Relaxed structures from a DFT study of interstitial H near the interface of HfO2/SiO2 on Si(001)

They can include metastable forms and reference structures, such as a clean host or a free molecule. Learned potentials proposed many of the starting structures, and made any amorphous part.

A periodic cell (H5Hf33O130Si122, charge +1), relaxed in r2SCAN:
290
Lattice="10.8885 0 0 0 10.8885 0 1.0762 -0.3654 37.9438" pbc="T T T"
O 2.872 2.737 0.145
O 8.337 8.128 0.199
Si 9.481 9.283 0.227
Si 4.046 3.87 0.253
Si 2.03 7.059 0.334
Si 1.602 1.745 0.392
Si 4.128 9.403 0.383
Si 7.531 1.816 0.53
Si 7.218 6.982 0.467
Si 9.203 3.596 0.575
Si 0.274 8.164 1.496
Si 2.843 0.062 1.582
Si 5.697 2.807 1.616
Si 8.509 0.041 1.679
Si 3.041 5.474 1.692
Si 5.653 8.211 1.714
Si 0.116 2.779 1.833
Si 8.325 5.396 1.772
Si 4.288 1.405 2.928
Si 9.826 6.803 2.945
Si 1.577 4.169 3.049
Si 1.548 9.541 2.97
Si 7.059 9.592 3.005
Si 6.944 4.117 3.137
Si 4.359 6.816 3.093
Si 9.799 1.309 3.171
Si 5.659 0.07 4.328
Si 8.462 8.193 4.301
Si 2.946 2.747 4.35
Si 8.365 2.721 4.42
Si 0.228 5.499 4.418
Si 2.926 8.188 4.356
Si 0.278 -0.04 4.466
Si 5.651 5.484 4.508
Si 7.139 6.833 5.719
Si 4.277 9.608 5.69
Si 1.623 1.38 5.771
Si 6.996 1.381 5.763
Si 4.273 4.081 5.784
Si 9.745 4.102 5.762
Si 1.571 6.861 5.766
Si 9.76 9.51 5.771
Si 5.905 8.431 6.903
Si 8.396 0.024 7.086
Si 0.212 2.719 7.116
Si 5.644 2.729 7.13
Si 2.854 5.412 7.098
Si 2.959 0.028 7.157
Si 8.404 5.458 7.16
Si 0.208 8.162 7.154
H 5.038 7.414 7.78
Si 4.318 1.386 8.522
Si 9.728 1.368 8.482
Si 1.536 4.083 8.51
Si 7.001 4.081 8.488
Si 9.753 6.809 8.536
Si 1.568 9.531 8.488
Si 7.09 9.604 8.534
Si 4.06 6.571 8.719
Si 11.057 -0.028 9.836
Si 5.686 0.033 9.877
Si 8.345 2.707 9.855
Si 2.95 2.768 9.851
Si 5.663 5.376 9.935
Si 11.086 5.435 9.896
Si 2.898 8.202 9.918
Si 8.376 8.162 9.887
Si 1.558 1.367 11.091
Si 9.675 4.076 11.212
Si 6.984 6.817 11.246
Si 4.365 9.53 11.218
Si 7.026 1.356 11.302
Si 4.3 4.058 11.329
Si 1.554 6.802 11.26
Si 9.704 9.529 11.283
Si 2.966 0.075 12.423
Si 11.054 2.645 12.448
Si 8.332 5.45 12.598
Si 2.956 5.502 12.633
Si 11.091 8.166 12.616
Si 8.324 -0.046 12.711
Si 5.677 2.7 12.703
Si 5.675 8.175 12.659
Si 1.517 4.028 13.732
Si 1.666 9.597 13.768
Si 9.779 1.314 13.945
Si 4.272 1.289 13.969
Si 9.719 6.803 13.963
Si 7.006 4.112 14.059
Si 4.243 6.91 14.069
Si 6.997 9.477 14.18
Si 2.613 2.509 15.093
Si 10.934 5.172 15.103
Si 0.548 0.171 15.188
Si 8.723 2.953 15.216
Si 5.833 5.757 15.339
Si 3.268 8.759 15.252
Si 5.088 10.382 15.278
Si 8.231 7.839 15.489
O 1.554 1.381 15.624
O 9.842 4.069 15.692
O 7.042 6.763 15.775
H 0.847 5.804 16.172
O 3.039 3.338 16.417
O 8.171 2.167 16.532
O 11.187 10.226 16.575
H 5.369 -0.073 16.675
O 5.079 5.416 16.735
O 2.473 8.632 16.705
O 8.902 8.098 16.964
Si 1.271 9.348 17.564
O 6.465 3.562 17.855
Si 7.839 2.718 18.026
Si 2.574 3.38 17.974
O 10.013 5.906 17.977
O 1.05 3.975 18.08
Si 5.298 4.648 18.138
Si 9.772 7.493 18.214
O 11.212 8.231 18.242
O 9.207 3.47 18.505
O 2.668 1.888 18.558
O 3.813 4.204 18.649
Si 10.484 4.495 18.658
O 1.957 10.258 18.704
O 7.4 1.52 18.986
O 5.942 5.569 19.297
Si 2.062 0.762 19.537
O 8.984 7.731 19.633
O 11.45 1.287 19.89
O 6.655 10.074 19.983
O 10.712 4.762 20.22
Si 7.518 0.548 20.263
O 9.121 0.274 20.41
Si 6.382 5.195 20.817
O 2.931 0.588 20.877
Si 10.376 1.043 21.051
O 7.826 4.534 21.076
Si 9.188 7.999 21.229
Hf 5.988 8.811 21.327
O 5.278 4.161 21.439
O 6.381 6.671 21.508
O 10.367 8.96 21.561
O 7.08 1.206 21.66
O 3.246 5.763 21.66
Hf 9.708 4.473 21.838
O 10.02 2.428 21.891
O 4.135 8.237 21.866
O 9.315 6.59 22.082
O 1.539 7.7 22.145
O 7.854 8.585 22.059
O 2.846 3.147 22.167
Si 3.882 4.372 22.195
O 11.019 0.285 22.333
Si 3.004 7.192 22.364
O 5.373 10.293 22.581
Hf 3.147 1.042 22.796
O 11.286 4.822 23.143
Hf 0.682 9.239 23.116
Hf 7.576 6.652 23.337
O 2.571 9.961 23.284
Hf 6.57 0.856 23.547
O 4.899 1.972 23.587
O 1.579 1.817 23.727
O 6.463 5.021 23.814
O 3.831 4.61 23.85
O 8.853 4.874 23.946
Hf 10.425 1.545 23.957
O 8.4 1.994 24.006
O 3.338 7.218 24.04
O 5.87 7.631 24.029
Hf 4.424 9.205 24.129
Hf 1.837 3.833 24.171
Hf 10.423 6.04 24.732
O 11.454 7.835 24.653
O 10.626 10.608 24.73
O 8.725 7.464 24.787
O 6.209 10.154 24.895
O 3.707 0.345 25.049
Hf 7.495 3.617 25.009
Hf 5.031 5.935 24.978
O 10.991 3.081 25.254
O 1.372 5.487 25.464
O 6.574 1.679 25.55
Hf 4.535 2.212 25.722
O 2.707 3.017 25.896
O 5.58 4.022 25.925
Hf 2.147 7.325 26.004
O 3.706 8.78 26.028
O 6.692 6.281 26.316
O 3.752 6.033 26.502
O 8.593 9.778 26.519
O 9.782 6.001 26.606
Hf 6.809 -0.239 26.759
O 1.445 0.784 26.845
Hf 8.289 7.596 26.781
Hf 10.512 10.428 26.783
O 7.987 3.765 26.902
O 1.27 9.127 26.861
Hf 3.009 10.483 26.898
O 9.914 1.461 27.027
Hf 0.928 2.723 27.151
O 4.679 0.896 27.349
O 6.49 8.818 27.553
Hf 6.5 4.924 27.885
O 9.964 7.952 28.015
O 1.932 6.908 28.064
O 7.257 1.138 28.191
O 10.38 3.92 28.2
O 2.231 3.797 28.315
Hf 8.866 2.502 28.37
O 4.895 3.671 28.445
Hf 3.368 5.479 28.483
O 8.014 6.179 28.543
Hf 9.946 5.862 28.742
O 5.214 6.394 28.842
O 2.762 9.724 28.856
O 10.61 10.341 28.869
Hf 0.826 8.52 28.966
Hf 5.587 1.885 29.195
O 0.917 1.873 29.344
O 7.288 3.477 29.398
Hf 5.759 8.332 29.382
O 5.396 10.485 29.65
O 3.72 1.511 29.897
O 11.058 6.947 30.11
Hf 2.349 2.976 30.192
O 9.267 1.888 30.268
O 2.897 5.122 30.374
O 7.374 8.211 30.365
Hf 3.593 10.366 30.509
Hf 10.89 0.498 30.576
O 9.527 4.671 30.737
O 4.395 8.474 30.884
O 0.922 9.371 30.876
O 5.846 2.503 31.232
Hf 7.919 3.25 31.382
O 1.935 0.867 31.603
O 1.049 3.697 31.647
Si 7.704 8.415 31.932
Si 10.57 4.513 31.95
O 3.497 3.389 32.064
O 7.067 4.934 32.073
Hf 11.157 7.874 32.118
O 9.165 7.857 32.203
O 9.875 0.098 32.272
O 2.388 7.22 32.251
O 7.451 9.963 32.306
Hf 2.506 5.193 32.444
Si 4.824 2.604 32.502
O 7.805 1.72 32.633
O 11.227 5.823 32.616
O 3.205 9.845 32.694
O 6.495 7.599 32.752
Si 8.401 0.256 32.911
O 4.251 1.128 32.894
O 4.718 5.951 32.941
Hf 4.051 7.961 32.941
Si 2.739 0.481 32.986
O 9.758 3.6 33.061
Si 6.368 5.946 33.083
O 5.436 3.323 33.836
O 11.203 8.721 33.918
O 1.92 0.783 34.313
O 2.424 5.204 34.413
O 8.257 0.072 34.539
O 7.181 5.844 34.501
Si 9.977 3.448 34.714
O 3.41 7.628 34.81
O 11.5 2.891 35.071
O 9.257 7.476 35.241
O 3.481 2.549 35.335
O 8.785 2.522 35.26
O 9.635 4.92 35.28
Si 10.757 8.143 35.342
Si 1.949 1.966 35.427
Si 5.107 2.806 35.356
Si 2.437 6.462 35.42
Si 7.806 1.252 35.54
O 6.193 1.582 35.524
Si 8.483 6.068 35.453
O 11.823 6.993 35.743
O 5.434 3.82 36.601
O 10.803 9.239 36.582
O 1.858 1.282 36.902
O 2.878 5.891 36.888
O 8.153 0.788 37.047
O 7.866 6.006 36.963
H 5.862 9.616 37.126
H 10.781 3.675 37.204
O 4.134 7.891 37.858

A periodic cell (H5Hf33O130Si122, net moment 1 μB), relaxed in r2SCAN:
290
Lattice="10.8885 0 0 0 10.8885 0 1.0762 -0.3654 37.9438" pbc="T T T"
O 2.848 2.719 0.12
O 8.308 8.108 0.171
Si 9.455 9.261 0.239
Si 4.029 3.843 0.266
Si 1.583 1.724 0.391
Si 1.996 7.028 0.35
Si 4.096 9.366 0.379
Si 7.507 1.789 0.544
Si 7.185 6.97 0.465
Si 9.175 3.569 0.576
Si 0.236 8.136 1.514
Si 2.816 0.027 1.565
Si 5.669 2.766 1.63
Si 8.48 0.012 1.695
Si 3.022 5.449 1.699
Si 5.628 8.195 1.722
Si 0.093 2.756 1.828
Si 8.281 5.373 1.754
Si 4.267 1.339 2.926
Si 9.752 6.784 2.949
Si 1.553 4.145 3.046
Si 1.526 9.521 2.971
Si 7.03 9.568 3.032
Si 6.917 4.096 3.137
Si 4.337 6.797 3.102
Si 9.779 1.289 3.176
Si 2.92 2.69 4.318
Si 5.626 0.021 4.368
Si 8.342 2.704 4.423
Si 0.173 5.477 4.386
Si 2.915 8.184 4.363
Si 8.4 8.159 4.352
Si 5.638 5.469 4.515
Si 0.256 10.827 4.471
Si 4.254 4.014 5.719
Si 1.506 6.853 5.705
Si 1.606 1.359 5.773
Si 6.98 1.364 5.772
Si 9.726 4.085 5.763
Si 7.058 6.829 5.795
Si 4.284 9.537 5.754
Si 9.737 9.495 5.783
Si 2.696 5.262 6.891
Si 8.385 0.017 7.102
Si 0.203 2.709 7.119
Si 5.636 2.734 7.133
Si 5.73 8.255 7.123
Si 2.958 0.019 7.152
Si 8.399 5.451 7.157
Si 0.21 8.159 7.158
H 3.671 6.158 7.778
Si 4.322 1.384 8.521
Si 9.727 1.364 8.484
Si 1.526 4.076 8.501
Si 7.006 4.086 8.493
Si 9.752 6.813 8.535
Si 1.578 9.531 8.493
Si 7.07 9.584 8.509
Si 4.6 7.101 8.801
Si 11.078 -0.011 9.834
Si 2.979 2.798 9.836
Si 5.71 0.044 9.871
Si 8.362 2.722 9.854
Si 5.733 5.443 9.938
Si 11.112 5.462 9.884
Si 8.392 8.191 9.883
Si 2.952 8.254 9.928
Si 1.587 1.398 11.082
Si 9.703 4.102 11.205
Si 1.601 6.829 11.233
Si 4.377 9.587 11.238
Si 7.042 1.377 11.296
Si 4.335 4.114 11.289
Si 7.051 6.835 11.272
Si 9.732 9.547 11.278
Si 2.999 0.143 12.442
Si 11.079 2.67 12.434
Si 2.987 5.529 12.62
Si 8.404 5.484 12.62
Si 5.702 8.2 12.644
Si 11.138 8.191 12.6
Si 8.349 -0.025 12.704
Si 5.703 2.748 12.68
Si 1.547 4.051 13.717
Si 1.699 9.634 13.757
Si 9.807 1.341 13.935
Si 4.312 1.348 13.981
Si 7.045 4.143 14.046
Si 9.785 6.837 13.983
Si 4.276 6.938 14.061
Si 7.021 9.498 14.171
Si 2.639 2.539 15.089
Si 10.979 5.19 15.109
Si 0.579 0.201 15.177
Si 8.755 2.984 15.205
Si 3.298 8.79 15.238
Si 5.871 5.783 15.325
Si 5.118 10.415 15.268
Si 8.259 7.866 15.482
O 1.587 1.406 15.634
O 9.877 4.092 15.705
O 7.08 6.781 15.786
H 0.9 5.785 16.194
O 3.045 3.374 16.422
O 8.194 2.203 16.528
O 11.209 10.259 16.573
H 5.398 -0.054 16.672
O 5.12 5.425 16.728
O 2.499 8.66 16.7
O 8.916 8.132 16.973
Si 1.293 9.374 17.547
O 6.467 3.554 17.895
Si 7.858 2.733 18.02
Si 2.588 3.409 17.973
O 10.032 5.935 17.988
O 1.062 3.994 18.104
Si 5.314 4.663 18.13
Si 9.792 7.525 18.207
O 11.233 8.262 18.243
O 9.214 3.499 18.52
O 2.687 1.92 18.573
O 3.825 4.238 18.651
Si 10.494 4.52 18.657
O 1.976 10.279 18.701
O 7.45 1.516 18.976
O 5.956 5.587 19.297
Si 2.075 0.782 19.527
O 9.007 7.754 19.637
O 0.572 1.3 19.889
O 6.67 10.084 19.985
O 10.715 4.783 20.227
Si 7.537 0.558 20.259
O 9.135 0.272 20.439
Si 6.383 5.202 20.814
O 2.939 0.603 20.876
Si 10.395 1.051 21.053
O 7.825 4.545 21.093
Si 9.194 8.007 21.232
Hf 5.995 8.816 21.314
O 5.277 4.17 21.438
O 6.377 6.676 21.514
O 10.36 8.974 21.594
O 7.082 1.221 21.652
O 3.246 5.773 21.662
Hf 9.713 4.481 21.834
O 10.032 2.435 21.898
O 4.143 8.246 21.881
O 9.32 6.598 22.087
O 1.544 7.713 22.149
O 7.852 8.585 22.058
O 2.842 3.158 22.169
Si 3.881 4.381 22.192
O 11.052 0.3 22.334
Si 3.007 7.2 22.368
O 5.388 10.293 22.576
Hf 3.144 1.05 22.79
O 11.288 4.83 23.148
Hf 0.69 9.25 23.125
Hf 7.577 6.652 23.335
O 2.582 9.971 23.288
Hf 6.574 0.863 23.537
O 4.899 1.974 23.583
O 1.587 1.829 23.739
O 3.834 4.616 23.849
O 6.464 5.023 23.818
Hf 10.431 1.555 23.955
O 8.405 1.998 24.006
O 8.855 4.879 23.952
O 3.34 7.222 24.044
O 5.874 7.63 24.041
Hf 4.433 9.208 24.124
Hf 1.841 3.843 24.175
Hf 10.424 6.048 24.733
O 11.457 7.842 24.659
O 10.626 10.615 24.729
O 8.724 7.467 24.789
O 6.215 10.16 24.89
Hf 7.498 3.621 25.01
Hf 5.034 5.938 24.982
O 3.712 0.351 25.056
O 10.992 3.087 25.257
O 6.576 1.684 25.546
O 1.373 5.494 25.469
Hf 4.536 2.212 25.721
O 2.711 3.024 25.899
O 5.582 4.024 25.928
Hf 2.151 7.33 26.007
O 3.709 8.786 26.028
O 6.692 6.283 26.321
O 3.753 6.035 26.505
O 8.595 9.78 26.521
O 9.781 6.004 26.607
Hf 6.811 -0.235 26.755
O 1.447 0.786 26.842
Hf 8.289 7.597 26.783
Hf 10.514 10.431 26.784
O 7.988 3.768 26.904
O 1.272 9.131 26.864
Hf 3.012 10.486 26.901
O 9.915 1.463 27.028
Hf 0.929 2.725 27.153
O 4.684 0.9 27.35
O 6.485 8.826 27.553
Hf 6.5 4.925 27.888
O 9.964 7.953 28.018
O 1.938 6.915 28.067
O 7.258 1.141 28.189
O 10.38 3.922 28.199
O 2.23 3.8 28.315
Hf 8.867 2.504 28.373
O 4.894 3.676 28.447
Hf 3.369 5.479 28.487
O 8.013 6.181 28.546
Hf 9.945 5.862 28.747
O 5.214 6.396 28.844
O 2.762 9.73 28.861
O 10.609 10.343 28.866
Hf 0.825 8.52 28.971
Hf 5.587 1.887 29.198
O 0.912 1.875 29.339
O 7.287 3.476 29.398
Hf 5.751 8.337 29.382
O 5.398 10.494 29.655
O 3.715 1.516 29.889
O 11.06 6.943 30.107
Hf 2.343 2.977 30.194
O 9.267 1.889 30.268
O 2.893 5.119 30.373
O 7.367 8.211 30.359
Hf 3.595 10.372 30.515
Hf 10.887 0.497 30.577
O 9.523 4.673 30.733
O 4.39 8.479 30.883
O 0.908 9.369 30.878
O 5.838 2.506 31.231
Hf 7.915 3.251 31.387
O 1.93 0.865 31.595
O 1.04 3.695 31.646
Si 7.695 8.41 31.928
Si 10.562 4.511 31.951
O 3.488 3.386 32.062
O 7.053 4.934 32.057
Hf 11.149 7.874 32.129
O 2.378 7.219 32.249
O 9.157 7.848 32.191
O 9.867 0.096 32.266
O 7.446 9.958 32.3
Hf 2.5 5.191 32.449
Si 4.816 2.602 32.503
O 7.795 1.712 32.62
O 11.22 5.822 32.615
O 6.484 7.596 32.745
O 3.191 9.842 32.692
Si 8.393 0.251 32.91
O 4.243 1.119 32.873
O 4.706 5.949 32.93
Si 2.728 0.48 32.983
Hf 4.037 7.958 32.951
O 9.741 3.6 33.055
Si 6.356 5.942 33.075
O 5.426 3.316 33.837
O 11.181 8.726 33.919
O 1.903 0.783 34.301
O 2.418 5.197 34.409
O 8.246 0.066 34.533
O 7.168 5.836 34.487
Si 9.961 3.443 34.716
O 3.396 7.614 34.808
O 11.488 2.889 35.054
O 8.768 2.512 35.245
O 9.238 7.469 35.222
O 3.468 2.54 35.315
O 9.615 4.916 35.272
Si 10.736 8.14 35.346
Si 1.935 1.962 35.426
Si 5.096 2.795 35.363
Si 2.42 6.449 35.429
Si 7.793 1.241 35.545
O 6.18 1.566 35.509
Si 8.463 6.065 35.453
O 11.802 6.981 35.716
O 5.424 3.801 36.607
O 10.788 9.223 36.588
O 1.84 1.27 36.89
O 2.84 5.87 36.891
O 7.831 6.006 36.948
O 8.141 0.775 37.044
H 5.825 9.567 37.111
H 10.74 3.627 37.193
O 4.104 7.851 37.852

A periodic cell (H5Hf33O130Si122, net moment 1 μB), relaxed in r2SCAN:
290
Lattice="10.8885 0 0 0 10.8885 0 1.0762 -0.3654 37.9438" pbc="T T T"
O 2.858 2.736 0.128
O 8.34 8.105 0.18
Si 9.483 9.262 0.24
Si 4.05 3.849 0.267
Si 2.054 7.055 0.34
Si 1.603 1.732 0.404
Si 4.136 9.396 0.404
Si 7.528 1.775 0.538
Si 7.219 6.966 0.476
Si 9.196 3.562 0.58
Si 0.289 8.148 1.491
Si 2.838 0.047 1.6
Si 5.688 2.752 1.613
Si 8.505 0.009 1.7
Si 3.054 5.465 1.703
Si 5.657 8.195 1.729
Si 0.114 2.762 1.843
Si 8.327 5.374 1.767
Si 9.843 6.782 2.928
Si 4.285 1.373 2.962
Si 1.536 9.531 2.983
Si 7.052 9.565 3.037
Si 6.938 4.076 3.111
Si 1.583 4.158 3.053
Si 4.359 6.815 3.117
Si 9.795 1.29 3.183
Si 8.495 8.166 4.286
Si 5.645 0.026 4.374
Si 2.941 2.74 4.366
Si 8.357 2.703 4.423
Si 0.23 5.487 4.42
Si 2.914 8.19 4.374
Si 5.646 5.422 4.479
Si 0.266 10.839 4.487
Si 7.315 6.605 5.569
Si 4.223 9.609 5.742
Si 1.602 1.39 5.785
Si 6.982 1.372 5.774
Si 4.255 4.085 5.802
Si 9.763 4.069 5.756
Si 1.567 6.852 5.772
Si 9.741 9.498 5.791
H 6.443 7.595 6.484
Si 8.353 0 7.101
Si 0.218 2.726 7.124
Si 5.635 2.735 7.137
Si 2.901 5.479 7.125
Si 2.926 0.051 7.166
Si 8.457 5.394 7.17
Si 0.208 8.168 7.161
Si 5.379 8.462 7.388
Si 4.303 1.399 8.531
Si 9.703 1.37 8.472
Si 1.548 4.131 8.491
Si 6.988 4.095 8.495
Si 9.737 6.828 8.535
Si 1.559 9.544 8.505
Si 4.22 6.809 8.552
Si 7.018 9.626 8.565
Si 11.039 -0.006 9.832
Si 2.942 2.807 9.839
Si 5.676 0.078 9.916
Si 8.334 2.722 9.854
Si 5.642 5.463 9.865
Si 11.085 5.462 9.89
Si 2.907 8.2 9.899
Si 8.35 8.19 9.878
Si 1.547 1.398 11.075
Si 9.669 4.102 11.198
Si 6.973 6.836 11.233
Si 4.337 9.557 11.216
Si 7.01 1.407 11.323
Si 4.3 4.13 11.28
Si 1.543 6.843 11.253
Si 9.682 9.558 11.273
Si 2.947 0.107 12.416
Si 11.046 2.674 12.437
Si 2.944 5.537 12.616
Si 8.323 5.478 12.584
Si 5.664 8.203 12.647
Si 11.071 8.198 12.607
Si 8.31 -0.014 12.709
Si 5.656 2.769 12.686
Si 1.511 4.058 13.721
Si 1.645 9.63 13.761
Si 4.26 1.334 13.946
Si 9.772 1.345 13.938
Si 9.703 6.832 13.957
Si 6.997 4.153 14.054
Si 4.234 6.938 14.06
Si 6.985 9.506 14.171
Si 2.604 2.537 15.081
Si 10.922 5.201 15.087
Si 0.54 0.205 15.185
Si 8.714 2.987 15.201
Si 3.258 8.792 15.232
Si 5.828 5.793 15.333
Si 5.073 10.421 15.255
Si 8.216 7.869 15.482
O 1.549 1.412 15.635
O 9.832 4.099 15.697
O 7.022 6.806 15.801
H 0.83 5.828 16.166
O 3.04 3.358 16.416
O 8.161 2.203 16.525
O 11.18 10.265 16.584
H 5.346 -0.035 16.656
O 5.082 5.428 16.736
O 2.469 8.663 16.698
O 8.895 8.124 16.966
Si 1.266 9.375 17.551
O 6.452 3.567 17.895
Si 7.838 2.736 18.019
Si 2.572 3.401 17.964
O 10.011 5.931 17.99
O 1.047 3.992 18.084
Si 5.291 4.665 18.135
Si 9.769 7.521 18.204
O 11.208 8.26 18.242
O 9.202 3.491 18.513
O 2.667 1.913 18.566
Si 10.481 4.514 18.65
O 3.805 4.228 18.653
O 1.953 10.274 18.708
O 7.426 1.522 18.978
O 5.932 5.59 19.302
Si 2.06 0.78 19.529
O 8.986 7.753 19.636
O 11.449 1.304 19.894
O 6.66 10.086 19.986
O 10.71 4.77 20.22
Si 7.524 0.561 20.259
O 9.122 0.277 20.433
Si 6.378 5.203 20.813
O 2.928 0.603 20.875
Si 10.382 1.052 21.055
O 7.822 4.546 21.083
Si 9.187 8.007 21.229
Hf 5.991 8.815 21.316
O 5.277 4.168 21.441
O 6.376 6.677 21.515
O 10.359 8.969 21.583
O 7.074 1.222 21.654
O 3.246 5.771 21.662
Hf 9.709 4.481 21.83
O 10.022 2.435 21.901
O 4.139 8.245 21.881
O 9.314 6.597 22.084
O 1.541 7.71 22.149
O 7.849 8.589 22.06
O 2.842 3.157 22.171
Si 3.88 4.379 22.194
O 11.033 0.295 22.335
Si 3.005 7.199 22.369
O 5.381 10.294 22.577
Hf 3.143 1.048 22.789
O 11.286 4.828 23.145
Hf 0.685 9.248 23.122
Hf 7.575 6.652 23.336
O 2.576 9.969 23.286
Hf 6.571 0.862 23.539
O 4.897 1.974 23.586
O 1.583 1.824 23.734
O 6.463 5.022 23.817
O 3.832 4.616 23.851
Hf 10.427 1.552 23.958
O 8.402 1.995 24.007
O 8.853 4.878 23.951
O 3.338 7.221 24.044
O 5.872 7.63 24.041
Hf 4.429 9.207 24.125
Hf 1.838 3.839 24.172
Hf 10.424 6.045 24.732
O 11.456 7.84 24.657
O 10.627 10.612 24.73
O 8.725 7.466 24.789
O 6.215 10.157 24.89
Hf 7.497 3.619 25.01
Hf 5.033 5.936 24.982
O 3.712 0.346 25.055
O 10.992 3.085 25.257
O 6.575 1.681 25.548
O 1.373 5.492 25.465
Hf 4.536 2.21 25.722
O 2.71 3.021 25.897
O 5.581 4.022 25.927
Hf 2.15 7.327 26.006
O 3.71 8.782 26.028
O 6.695 6.28 26.32
O 3.753 6.033 26.505
O 8.597 9.779 26.521
O 9.784 6.003 26.607
Hf 6.812 -0.237 26.755
O 1.45 0.784 26.843
Hf 8.292 7.595 26.783
Hf 10.516 10.429 26.785
O 7.991 3.765 26.902
O 1.274 9.128 26.864
Hf 3.014 10.483 26.901
O 9.919 1.461 27.028
Hf 0.933 2.723 27.154
O 4.685 0.896 27.35
O 6.489 8.821 27.551
Hf 6.503 4.922 27.887
O 9.966 7.952 28.018
O 1.939 6.911 28.067
O 7.262 1.138 28.189
O 10.384 3.92 28.199
O 2.235 3.799 28.315
Hf 8.871 2.502 28.372
O 4.899 3.671 28.447
Hf 3.372 5.479 28.487
O 8.017 6.177 28.545
Hf 9.949 5.861 28.747
O 5.218 6.393 28.842
O 2.766 9.727 28.861
O 10.615 10.341 28.868
Hf 0.829 8.518 28.971
Hf 5.593 1.884 29.199
O 0.921 1.873 29.341
O 7.293 3.476 29.399
Hf 5.76 8.332 29.381
O 5.405 10.489 29.654
O 3.723 1.511 29.892
O 11.065 6.941 30.108
Hf 2.353 2.975 30.195
O 9.275 1.887 30.266
O 2.904 5.116 30.375
O 7.376 8.202 30.359
Hf 3.601 10.368 30.514
Hf 10.896 0.496 30.577
O 9.533 4.67 30.736
O 4.399 8.475 30.88
O 0.918 9.367 30.878
O 5.847 2.505 31.232
Hf 7.924 3.249 31.387
O 1.938 0.863 31.599
O 1.051 3.693 31.646
Si 7.706 8.407 31.927
Si 10.573 4.508 31.953
O 3.499 3.384 32.066
O 7.068 4.932 32.067
Hf 11.161 7.871 32.129
O 2.392 7.214 32.247
O 9.169 7.85 32.193
O 9.876 0.093 32.266
O 7.455 9.957 32.292
Si 4.827 2.599 32.506
Hf 2.51 5.188 32.452
O 7.805 1.71 32.619
O 11.231 5.819 32.617
O 6.498 7.594 32.749
O 3.203 9.839 32.689
Si 8.402 0.248 32.906
O 4.254 1.116 32.876
O 4.722 5.946 32.937
Hf 4.052 7.955 32.946
Si 2.74 0.476 32.986
O 9.757 3.595 33.058
Si 6.372 5.941 33.085
O 5.441 3.31 33.84
O 11.198 8.717 33.921
O 1.921 0.774 34.31
O 2.433 5.201 34.413
O 8.255 0.059 34.528
O 7.184 5.836 34.497
Si 9.98 3.436 34.718
O 3.41 7.624 34.803
O 11.507 2.882 35.058
O 8.787 2.503 35.245
O 9.259 7.462 35.229
O 3.486 2.534 35.32
O 9.633 4.908 35.276
Si 1.954 1.954 35.434
Si 5.113 2.791 35.367
Si 2.442 6.457 35.429
Si 10.755 8.136 35.351
Si 7.812 1.233 35.544
O 6.199 1.564 35.518
Si 8.482 6.058 35.461
O 11.824 6.981 35.73
O 5.442 3.802 36.606
O 10.803 9.226 36.587
O 1.862 1.267 36.901
O 2.891 5.889 36.886
O 8.174 0.758 37.036
O 7.86 5.999 36.962
H 10.764 3.616 37.196
H 5.874 9.624 37.155
O 4.16 7.88 37.84
